Relaxed crystal structures

KCoP (P4/nmm), relaxed in r2SCAN+rVV10:
{"group": "P4/nmm", "origin": 2, "cell": {"a": 3.706, "c": 10.503}, "sites": [["K", "2c", 0.25, 0.25, 0.2895], ["Co", "2a", 0.75, 0.25, 0], ["P", "2c", 0.25, 0.25, 0.8892]]}

LiMnP (P4/nmm), relaxed in r2SCAN+rVV10:
{"group": "P4/nmm", "origin": 2, "cell": {"a": 3.878, "c": 6.207}, "sites": [["Li", "2c", 0.25, 0.25, 0.3577], ["Mn", "2a", 0.75, 0.25, 0], ["P", "2c", 0.25, 0.25, 0.7683]]}

MnCoP (P4/nmm), relaxed in r2SCAN+rVV10:
{"group": "P4/nmm", "origin": 2, "cell": {"a": 3.587, "c": 5.576}, "sites": [["Mn", "2c", 0.25, 0.25, 0.3471], ["Co", "2a", 0.75, 0.25, 0], ["P", "2c", 0.25, 0.25, 0.7641]]}

MnNiP (P4/nmm), relaxed in r2SCAN+rVV10:
{"group": "P4/nmm", "origin": 2, "cell": {"a": 3.549, "c": 5.746}, "sites": [["Mn", "2c", 0.25, 0.25, 0.3519], ["Ni", "2a", 0.75, 0.25, 0], ["P", "2c", 0.25, 0.25, 0.7528]]}

Mn2P (P4/nmm), relaxed in r2SCAN+rVV10:
{"group": "P4/nmm", "origin": 2, "cell": {"a": 3.56, "c": 5.953}, "sites": [["Mn", "2c", 0.25, 0.25, 0.3514], ["Mn", "2a", 0.75, 0.25, 0], ["P", "2c", 0.25, 0.25, 0.7425]]}

MnZnP (P4/nmm), relaxed in r2SCAN+rVV10:
{"group": "P4/nmm", "origin": 2, "cell": {"a": 3.831, "c": 5.725}, "sites": [["Zn", "2c", 0.25, 0.25, 0.3297], ["Mn", "2a", 0.75, 0.25, 0], ["P", "2c", 0.25, 0.25, 0.7409]]}

Co2P (P4/nmm), relaxed in r2SCAN+rVV10:
{"group": "P4/nmm", "origin": 2, "cell": {"a": 3.415, "c": 5.522}, "sites": [["Co", "2c", 0.25, 0.25, 0.3661], ["Co", "2a", 0.75, 0.25, 0], ["P", "2c", 0.25, 0.25, 0.7502]]}

MnRhP (P4/nmm), relaxed in r2SCAN+rVV10:
{"group": "P4/nmm", "origin": 2, "cell": {"a": 3.757, "c": 5.885}, "sites": [["Mn", "2c", 0.25, 0.25, 0.351], ["Rh", "2a", 0.75, 0.25, 0], ["P", "2c", 0.25, 0.25, 0.745]]}

MnRuP (P4/nmm), relaxed in r2SCAN+rVV10:
{"group": "P4/nmm", "origin": 2, "cell": {"a": 3.9, "c": 5.68}, "sites": [["Mn", "2c", 0.25, 0.25, 0.3479], ["Ru", "2a", 0.75, 0.25, 0], ["P", "2c", 0.25, 0.25, 0.7695]]}

MnIrP (P4/nmm), relaxed in r2SCAN+rVV10:
{"group": "P4/nmm", "origin": 2, "cell": {"a": 3.841, "c": 5.818}, "sites": [["Mn", "2c", 0.25, 0.25, 0.3521], ["Ir", "2a", 0.75, 0.25, 0], ["P", "2c", 0.25, 0.25, 0.7503]]}

FeNiP (P4/nmm), relaxed in r2SCAN+rVV10:
{"group": "P4/nmm", "origin": 2, "cell": {"a": 3.427, "c": 5.752}, "sites": [["Fe", "2c", 0.25, 0.25, 0.3647], ["Ni", "2a", 0.75, 0.25, 0], ["P", "2c", 0.25, 0.25, 0.7461]]}

MnCoP (P4/nmm), relaxed in r2SCAN+rVV10:
{"group": "P4/nmm", "origin": 2, "cell": {"a": 3.434, "c": 5.794}, "sites": [["Co", "2c", 0.25, 0.25, 0.3556], ["Mn", "2a", 0.75, 0.25, 0], ["P", "2c", 0.25, 0.25, 0.7283]]}

MnRhP (P4/nmm), relaxed in r2SCAN+rVV10:
{"group": "P4/nmm", "origin": 2, "cell": {"a": 3.529, "c": 6.018}, "sites": [["Rh", "2c", 0.25, 0.25, 0.3691], ["Mn", "2a", 0.75, 0.25, 0], ["P", "2c", 0.25, 0.25, 0.7429]]}

MnPdP (P4/nmm), relaxed in r2SCAN+rVV10:
{"group": "P4/nmm", "origin": 2, "cell": {"a": 3.656, "c": 5.913}, "sites": [["Pd", "2c", 0.25, 0.25, 0.3755], ["Mn", "2a", 0.75, 0.25, 0], ["P", "2c", 0.25, 0.25, 0.768]]}
